Relaxed structures: InOCl on arsenene

In the stack, the two sheets are strained by up to about 3% to share a cell.

The stack (As16Cl12In12O12), relaxed in r2SCAN+rVV10:
52
Lattice="7.0935 0 0 -3.5468 12.2995 0 0 0 24.5007" pbc="T T F"
As -0.001 0.001 7.001
As 3.546 0.001 7.001
As 1.774 3.074 7.001
As 5.321 3.074 7.001
As -0.001 6.152 6.994
As 3.546 6.152 6.994
As -1.772 9.223 6.996
As 1.775 9.223 6.996
As 0.001 2.051 8.386
As 3.548 2.051 8.386
As 1.771 5.129 8.374
As 5.318 5.129 8.374
As 0.002 8.199 8.379
As 3.549 8.199 8.379
As -1.775 11.269 8.378
As 1.772 11.269 8.378
Cl 2.085 0.173 11.896
Cl 5.632 0.173 11.896
Cl 2.086 4.265 11.897
Cl 5.633 4.265 11.897
Cl -1.468 8.37 11.891
Cl 2.079 8.37 11.891
In 0.31 0.171 13.702
In 3.857 0.171 13.702
In 0.31 4.27 13.702
In 3.857 4.27 13.702
In 0.309 8.369 13.7
In 3.856 8.369 13.7
O 0.31 2.22 14.323
O 3.857 2.22 14.323
O 0.31 6.32 14.321
O 3.857 6.32 14.321
O 0.31 10.42 14.322
O 3.857 10.42 14.322
O 2.083 0.17 15.069
O 5.63 0.17 15.069
O 2.083 4.27 15.069
O 5.63 4.27 15.069
O -1.463 8.37 15.068
O 2.084 8.37 15.068
In 2.084 2.22 15.69
In 5.63 2.22 15.69
In -1.464 6.32 15.691
In 2.083 6.32 15.691
In -1.464 10.42 15.69
In 2.083 10.42 15.69
Cl 0.311 2.22 17.493
Cl 3.858 2.22 17.493
Cl 0.309 6.32 17.494
Cl 3.856 6.32 17.494
Cl 0.31 10.418 17.493
Cl 3.857 10.418 17.493
